Relaxed structures from a DFT study of interstitial C in C (Fd-3m)

They can include metastable forms, forms that only their symmetry keeps from distorting, and reference structures, such as a clean host or a free molecule. Many lattices were held, and may come from another functional. Learned potentials proposed many of the starting structures, and made any amorphous part.

A supercell with the defect (217 C atoms, charge -2), relaxed in r2SCAN:
217
Lattice="0 0 10.6793 0 -10.6793 0 10.6793 0 0" pbc="T T T"
C 0.443 -10.234 0.448
C 4.006 -10.246 0.436
C 0.447 -6.676 0.443
C 7.562 -6.668 0.441
C 2.224 -4.897 0.443
C 5.786 -4.879 0.426
C 9.347 -4.895 0.438
C 0.445 -3.115 0.443
C 4.001 -3.115 0.435
C 7.57 -3.116 0.433
C 5.781 -1.357 0.419
C 2.222 -1.335 0.442
C 9.345 -1.333 0.447
C 7.559 -10.226 0.456
C 2.231 -8.461 0.45
C 5.783 -8.453 0.451
C 9.338 -8.45 0.451
C 4.009 -6.678 0.452
C 3.119 -9.351 1.339
C 10.228 -9.343 1.34
C 1.338 -7.567 1.338
C 8.446 -7.555 1.345
C 3.116 -5.783 1.335
C 10.24 -5.783 1.329
C 6.674 -5.744 1.307
C 1.334 -4.007 1.332
C 4.891 -3.995 1.322
C 8.461 -3.989 1.319
C 3.107 -2.234 1.327
C 6.677 -2.235 1.318
C 10.236 -2.221 1.334
C 4.892 -0.499 1.291
C 1.33 -0.445 1.334
C 8.451 -0.444 1.338
C 6.649 -9.343 1.357
C 4.908 -7.564 1.351
C 5.759 -10.317 2.168
C 2.217 -10.246 2.226
C 9.332 -10.229 2.233
C 0.441 -8.454 2.228
C 4.022 -8.482 2.24
C 2.232 -6.678 2.228
C 9.351 -6.656 2.22
C 5.789 -6.595 2.199
C 0.45 -4.894 2.221
C 3.997 -4.872 2.216
C 7.578 -4.852 2.2
C 2.216 -3.115 2.22
C 5.783 -3.109 2.212
C 9.354 -3.111 2.22
C 3.992 -1.359 2.211
C 7.569 -1.358 2.214
C 0.441 -1.333 2.225
C 7.523 -8.428 2.273
C 4.828 -9.53 3.044
C 8.431 -9.35 3.14
C 1.334 -9.344 3.117
C 3.131 -7.564 3.128
C 10.225 -7.563 3.117
C 6.735 -7.316 3.09
C 1.333 -5.785 3.115
C 4.883 -5.73 3.103
C 8.504 -5.692 3.086
C 3.102 -3.995 3.111
C 6.679 -3.979 3.103
C 10.253 -3.991 3.114
C 1.323 -2.232 3.116
C 4.888 -2.234 3.108
C 8.469 -2.231 3.112
C 3.072 -0.497 3.112
C 6.686 -0.501 3.099
C 10.234 -0.444 3.12
C 7.64 -6.502 3.942
C 3.949 -10.316 3.979
C 7.619 -10.337 4.022
C 0.439 -10.229 4.01
C 5.75 -9.101 3.96
C 2.232 -8.452 4.003
C 9.315 -8.451 4.01
C 0.44 -6.677 4.005
C 3.979 -6.595 4.009
C 2.207 -4.878 4.006
C 9.373 -4.858 3.997
C 5.781 -4.846 4.001
C 0.45 -3.116 4.004
C 3.992 -3.109 4.003
C 7.574 -3.107 4.003
C 2.2 -1.356 4
C 5.784 -1.365 4.003
C 9.37 -1.357 4.014
C 6.02 -7.832 4.245
C 8.394 -7.52 4.824
C 6.672 -9.61 4.887
C 3.137 -9.342 4.869
C 10.217 -9.344 4.906
C 1.333 -7.565 4.894
C 10.225 -5.789 4.892
C 3.087 -5.744 4.894
C 6.683 -5.683 4.904
C 1.323 -4.003 4.895
C 4.883 -3.979 4.899
C 8.471 -3.983 4.897
C 3.098 -2.234 4.897
C 6.68 -2.232 4.9
C 10.254 -2.233 4.897
C 4.879 -0.5 4.906
C 8.5 -0.495 4.907
C 1.335 -0.444 4.895
C 4.869 -7.314 4.956
C 7.124 -8.206 5.344
C 4.052 -8.426 5.744
C 5.804 -10.336 5.836
C 2.237 -10.226 5.778
C 9.349 -10.245 5.814
C 0.437 -8.455 5.783
C 2.221 -6.668 5.781
C 9.308 -6.692 5.777
C 0.438 -4.902 5.785
C 3.98 -4.852 5.798
C 7.573 -4.853 5.792
C 2.213 -3.115 5.789
C 5.784 -3.107 5.794
C 9.357 -3.111 5.79
C 3.995 -1.358 5.789
C 7.58 -1.357 5.799
C 0.459 -1.34 5.791
C 5.721 -6.5 5.861
C 6.605 -7.52 6.615
C 8.515 -9.417 6.736
C 1.34 -9.342 6.671
C 4.92 -9.349 6.65
C 3.124 -7.556 6.666
C 10.215 -7.579 6.671
C 1.328 -5.789 6.676
C 8.446 -5.785 6.666
C 4.867 -5.691 6.725
C 3.098 -3.988 6.681
C 6.677 -3.983 6.691
C 10.235 -4.01 6.676
C 1.337 -2.226 6.676
C 4.892 -2.231 6.688
C 8.465 -2.232 6.685
C 6.686 -0.493 6.718
C 10.254 -0.459 6.676
C 3.118 -0.444 6.671
C 5.791 -8.451 7.535
C 7.557 -6.693 7.528
C 0.454 -10.236 7.568
C 4.013 -10.229 7.551
C 7.594 -10.245 7.569
C 9.341 -8.494 7.561
C 2.232 -8.45 7.557
C 0.436 -6.683 7.56
C 4.001 -6.656 7.571
C 2.218 -4.895 7.567
C 5.778 -4.857 7.593
C 9.342 -4.902 7.562
C 0.446 -3.118 7.566
C 4 -3.111 7.574
C 7.57 -3.111 7.577
C 5.795 -1.356 7.589
C 2.227 -1.333 7.565
C 9.352 -1.338 7.572
C 3.12 -9.343 8.447
C 6.686 -9.344 8.438
C 4.897 -7.563 8.445
C 8.452 -7.579 8.435
C 6.672 -5.789 8.445
C 10.25 -9.343 8.47
C 1.335 -7.567 8.454
C 3.108 -5.783 8.46
C 10.231 -5.791 8.451
C 1.332 -4.006 8.455
C 4.894 -3.991 8.473
C 8.456 -4.01 8.455
C 3.114 -2.221 8.455
C 6.677 -2.233 8.473
C 10.237 -2.228 8.457
C 8.455 -0.459 8.474
C 1.339 -0.444 8.455
C 4.9 -0.444 8.453
C 2.229 -10.234 9.342
C 5.791 -10.229 9.338
C 4.008 -8.454 9.339
C 7.564 -8.456 9.336
C 2.223 -6.676 9.346
C 5.786 -6.677 9.339
C 9.34 -6.683 9.335
C 0.443 -4.898 9.342
C 4.002 -4.894 9.348
C 7.566 -4.902 9.337
C 2.223 -3.115 9.344
C 5.785 -3.116 9.349
C 9.347 -3.118 9.345
C 0.446 -1.335 9.345
C 4.005 -1.333 9.34
C 9.348 -10.236 9.353
C 0.455 -8.46 9.354
C 7.572 -1.341 9.357
C 1.341 -9.344 10.241
C 4.897 -9.344 10.233
C 8.451 -9.342 10.239
C 3.118 -7.567 10.237
C 6.675 -7.565 10.233
C 10.234 -7.567 10.235
C 1.334 -5.787 10.233
C 4.896 -5.786 10.232
C 8.456 -5.789 10.228
C 3.112 -4.007 10.233
C 6.675 -4.003 10.223
C 10.235 -4.006 10.232
C 1.334 -2.225 10.233
C 4.896 -2.232 10.222
C 8.456 -2.226 10.237
C 3.114 -0.445 10.229
C 6.675 -0.444 10.234
C 10.235 -0.444 10.239
